Relaxed structures: Fm-3m TiN(100) on P4/nmm LaOF(101)

10 cells of TiN(100) on 3 of LaOF(101), with [001] along [1-1-1]; the film is strained by −0.2% and −3.6% in the plane and +0.9% along its normal. The learned potential PET-MAD placed the film on the substrate, for up to three pairs of terminations. DFT then relaxed up to 6 Å on each side of the interface, with the rest of the substrate held and the rest of the film rigid, and the same atoms of each slab alone.

The interface (36 F, 36 La, 60 N, 36 O and 60 Ti atoms), relaxed in r2SCAN+rVV10:
228
Lattice="4.0587 7.0767 0 -8.1174 7.0767 0 0 0 44.8" pbc="T T F"
O -6.087 8.399 6.745
O -2.029 8.399 6.745
O 2.03 8.399 6.745
F -4.054 4.91 6.761
F 0.004 4.91 6.761
F -4.054 11.986 6.761
La 0.003 0.354 7.427
La -4.055 7.431 7.427
La 0.003 7.431 7.427
La -2.03 3.521 7.634
La -6.089 10.597 7.634
La -2.03 10.597 7.634
O 0.001 2.499 8.385
F -6.086 6.055 8.417
F -2.028 6.055 8.417
F 2.031 6.055 8.417
O -4.058 9.575 8.385
O 0.001 9.575 8.385
F 0.003 0.146 9.988
O -2.029 3.666 10.003
O 2.029 3.666 10.003
F -4.056 7.223 9.988
F 0.003 7.223 9.988
O -2.029 10.742 10.003
La 0 2.652 10.739
La -4.059 9.729 10.739
La 0 9.729 10.739
La -6.092 5.861 10.957
La -2.033 5.861 10.957
La 2.026 5.861 10.957
O -4.059 4.842 11.685
O 0 4.842 11.685
F -6.088 8.381 11.685
F -2.029 8.381 11.685
F 2.029 8.381 11.685
O -4.059 11.919 11.685
F 0 2.468 13.348
O -6.088 6.006 13.348
O -2.029 6.006 13.348
O 2.029 6.006 13.348
F -4.059 9.544 13.348
F 0 9.544 13.348
La -4.059 4.979 14.067
La 0 4.979 14.067
La -4.059 12.055 14.067
La -6.088 8.198 14.29
La -2.029 8.198 14.29
La 2.029 8.198 14.29
O 0 0.093 15.01
F -2.029 3.632 15.01
F 2.029 3.632 15.01
O -4.059 7.17 15.01
O 0 7.17 15.01
F -2.029 10.708 15.01
F -4.059 4.796 16.672
F 0 4.796 16.672
O -6.088 8.334 16.672
O -2.029 8.334 16.672
O 2.029 8.334 16.672
F -4.059 11.872 16.672
La 0 0.23 17.392
La -4.059 7.306 17.392
La 0 7.306 17.392
La -2.029 3.449 17.615
La -6.088 10.525 17.615
La -2.029 10.525 17.615
O 0 2.421 18.335
F -6.088 5.96 18.335
F -2.029 5.96 18.335
F 2.029 5.96 18.335
O -4.059 9.498 18.335
O 0 9.498 18.335
F 0 0.047 19.997
O -2.029 3.585 19.997
O 2.029 3.585 19.997
F -4.059 7.123 19.997
F 0 7.123 19.997
O -2.029 10.662 19.997
La 0.005 2.553 20.712
La -4.066 9.638 20.736
La 0 9.636 20.724
La -6.105 5.785 20.94
La 2.033 5.779 20.931
La -2.008 5.768 20.96
F -6.098 8.257 21.644
O 0.003 4.745 21.655
O -4.063 4.764 21.709
F 2.031 8.281 21.654
O -4.042 11.845 21.653
F -2.03 8.284 21.759
F 0.056 2.315 23.237
O 2.073 5.904 23.279
O -6.175 5.983 23.348
F 0.104 9.401 23.314
F -4.352 9.596 23.262
O -1.961 5.863 23.366
La -4.087 4.937 24.031
La -4.091 11.967 24.045
La 0.045 4.828 24.074
La -6.106 8.123 24.225
La -1.943 8.028 24.297
La 2.028 8.102 24.252
F -2.057 10.497 24.39
O -4.027 7.201 24.602
F -1.722 3.357 25.051
F 1.884 3.566 25.098
O 0.192 6.943 25.081
O 3.941 7.176 25.117
Ti 3.626 7.306 27.149
N 1.698 8.431 27.119
N 0.525 2.04 27.239
N -3.21 4.204 27.228
N -0.337 4.885 27.167
N 2.548 5.568 27.203
Ti 0.616 6.691 27.161
N -1.213 7.749 27.242
Ti -1.362 3.128 27.304
Ti 1.556 3.796 27.33
N -6.76 6.271 27.294
N -4.755 9.812 27.286
N -1.955 10.546 27.303
N -3.984 7.005 27.389
Ti -0.156 9.512 27.442
Ti -5.001 5.244 27.518
Ti -2.192 5.955 27.461
Ti -5.764 8.048 27.533
Ti -2.993 8.783 27.525
Ti -3.739 11.581 27.5
N 0.692 6.652 29.342
Ti 0.46 2.053 29.409
N -1.333 3.11 29.369
N 1.499 3.824 29.385
Ti -0.294 4.88 29.379
Ti 2.494 5.62 29.398
N -2.136 5.934 29.434
N 3.532 7.359 29.36
Ti 1.733 8.391 29.363
N -0.106 9.473 29.419
Ti -3.145 4.158 29.459
N -4.991 5.233 29.477
Ti -6.848 6.31 29.49
Ti -3.967 6.998 29.527
Ti -1.113 7.702 29.451
N -5.811 8.071 29.476
N -2.963 8.775 29.481
Ti -4.811 9.854 29.495
Ti -1.939 10.538 29.506
N -3.783 11.61 29.456
Ti -1.334 3.108 31.49
Ti 1.498 3.826 31.503
Ti -2.142 5.939 31.528
Ti 0.695 6.651 31.5
Ti 3.527 7.36 31.515
Ti -5.808 8.069 31.55
Ti -0.112 9.476 31.52
Ti -3.78 11.608 31.54
N 0.482 2.053 31.576
N -3.155 4.167 31.59
N -0.319 4.881 31.562
Ti -4.989 5.233 31.555
N 2.513 5.595 31.57
N -6.823 6.3 31.606
N -3.974 7.003 31.628
N -1.125 7.707 31.589
N 1.709 8.416 31.556
Ti -2.958 8.772 31.555
N -4.793 9.84 31.608
N -1.945 10.541 31.618
Ti 0.489 2.051 33.72
N -1.336 3.111 33.687
N 1.505 3.819 33.687
Ti -3.164 4.174 33.72
Ti -0.323 4.881 33.72
N -4.989 5.234 33.687
Ti 2.518 5.589 33.72
N -2.148 5.942 33.687
Ti -6.816 6.297 33.72
N 0.693 6.65 33.687
Ti -3.976 7.005 33.72
N 3.534 7.357 33.687
Ti -1.134 7.712 33.72
N -5.801 8.065 33.687
Ti 1.707 8.42 33.72
N -2.96 8.773 33.687
N -0.119 9.48 33.687
Ti -4.787 9.835 33.72
Ti -1.946 10.543 33.72
N -3.771 11.603 33.687
N 0.488 2.049 35.832
Ti -1.34 3.111 35.809
Ti 1.501 3.818 35.809
N -3.165 4.172 35.832
N -0.324 4.88 35.832
Ti -4.993 5.234 35.809
N 2.517 5.588 35.832
Ti -2.151 5.941 35.809
N -6.818 6.295 35.832
Ti 0.689 6.649 35.809
N -3.977 7.003 35.832
Ti 3.531 7.357 35.809
N -1.135 7.71 35.832
Ti -5.804 8.064 35.809
N 1.706 8.418 35.832
Ti -2.963 8.772 35.809
Ti -0.122 9.48 35.809
N -4.788 9.833 35.832
N -1.947 10.541 35.832
Ti -3.775 11.603 35.809
Ti 0.49 2.049 37.832
Ti -3.163 4.171 37.832
Ti -0.322 4.879 37.832
Ti 2.519 5.587 37.832
Ti -6.816 6.295 37.832
Ti -3.975 7.002 37.832
Ti -1.134 7.71 37.832
Ti 1.707 8.418 37.832
Ti -4.787 9.833 37.832
Ti -1.946 10.54 37.832
N -1.337 3.112 38.039
N 1.504 3.819 38.039
N -4.99 5.235 38.039
N -2.149 5.942 38.039
N 0.692 6.65 38.039
N 3.533 7.358 38.039
N -5.801 8.066 38.039
N -2.96 8.773 38.039
N -0.119 9.481 38.039
N -3.772 11.604 38.039

The strained slab of Fm-3m TiN(100) alone (60 N and 60 Ti atoms), relaxed in r2SCAN+rVV10:
120
Lattice="4.0587 7.0767 0 -8.1174 7.0767 0 0 0 24" pbc="T T F"
N 0.499 2.05 6.607
N -3.154 4.173 6.607
N -0.313 4.881 6.607
N 2.528 5.589 6.607
N -6.806 6.296 6.607
N -3.965 7.004 6.607
N -1.124 7.712 6.607
N 1.717 8.419 6.607
N -4.777 9.835 6.607
N -1.936 10.542 6.607
Ti -1.327 3.112 6.79
Ti 1.514 3.82 6.79
Ti -4.98 5.235 6.79
Ti -2.139 5.942 6.79
Ti 0.702 6.65 6.79
Ti 3.543 7.358 6.79
Ti -5.792 8.066 6.79
Ti -2.951 8.773 6.79
Ti -0.11 9.481 6.79
Ti -3.762 11.604 6.79
Ti 0.499 2.05 8.819
N -1.327 3.112 8.785
N 1.514 3.819 8.785
Ti -3.154 4.173 8.819
Ti -0.313 4.881 8.819
N -4.98 5.235 8.785
Ti 2.528 5.589 8.819
N -2.139 5.942 8.785
Ti -6.806 6.296 8.819
N 0.702 6.65 8.785
Ti -3.965 7.004 8.819
N 3.543 7.358 8.785
Ti -1.124 7.712 8.819
N -5.792 8.065 8.785
Ti 1.717 8.419 8.819
N -2.951 8.773 8.785
N -0.11 9.481 8.785
Ti -4.777 9.835 8.819
Ti -1.936 10.542 8.819
N -3.762 11.604 8.785
Ti -1.327 3.112 10.886
Ti 1.514 3.819 10.886
Ti -4.98 5.235 10.886
Ti -2.139 5.942 10.886
Ti 0.702 6.65 10.886
Ti 3.543 7.358 10.886
Ti -5.792 8.065 10.886
Ti -2.951 8.773 10.886
Ti -0.11 9.481 10.886
Ti -3.762 11.604 10.886
N 0.499 2.05 10.953
N -3.153 4.173 10.953
N -0.312 4.881 10.953
N 2.529 5.589 10.953
N -6.806 6.296 10.953
N -3.965 7.004 10.953
N -1.124 7.712 10.953
N 1.717 8.419 10.953
N -4.777 9.835 10.953
N -1.936 10.542 10.953
Ti 0.499 2.051 13.084
N -1.326 3.111 13.051
N 1.515 3.819 13.051
Ti -3.154 4.174 13.084
Ti -0.313 4.881 13.084
N -4.979 5.234 13.051
Ti 2.528 5.589 13.084
N -2.138 5.942 13.051
Ti -6.807 6.297 13.084
N 0.703 6.649 13.051
Ti -3.966 7.004 13.084
N 3.544 7.357 13.051
Ti -1.125 7.712 13.084
N -5.791 8.065 13.051
Ti 1.716 8.42 13.084
N -2.95 8.772 13.051
N -0.109 9.48 13.051
Ti -4.777 9.835 13.084
Ti -1.936 10.543 13.084
N -3.762 11.603 13.051
N 0.498 2.049 15.196
Ti -1.33 3.111 15.173
Ti 1.511 3.818 15.173
N -3.155 4.172 15.196
N -0.314 4.88 15.196
Ti -4.983 5.234 15.173
N 2.527 5.587 15.196
Ti -2.142 5.941 15.173
N -6.808 6.295 15.196
Ti 0.699 6.649 15.173
N -3.967 7.003 15.196
Ti 3.54 7.357 15.173
N -1.126 7.71 15.196
Ti -5.795 8.064 15.173
N 1.715 8.418 15.196
Ti -2.953 8.772 15.173
Ti -0.112 9.479 15.173
N -4.778 9.833 15.196
N -1.937 10.541 15.196
Ti -3.765 11.602 15.173
Ti 0.499 2.048 17.196
Ti -3.153 4.171 17.196
Ti -0.312 4.879 17.196
Ti 2.529 5.587 17.196
Ti -6.806 6.294 17.196
Ti -3.965 7.002 17.196
Ti -1.124 7.71 17.196
Ti 1.717 8.417 17.196
Ti -4.777 9.833 17.196
Ti -1.936 10.54 17.196
N -1.327 3.112 17.403
N 1.514 3.819 17.403
N -4.98 5.235 17.403
N -2.139 5.942 17.403
N 0.702 6.65 17.403
N 3.543 7.358 17.403
N -5.792 8.065 17.403
N -2.951 8.773 17.403
N -0.11 9.481 17.403
N -3.762 11.604 17.403
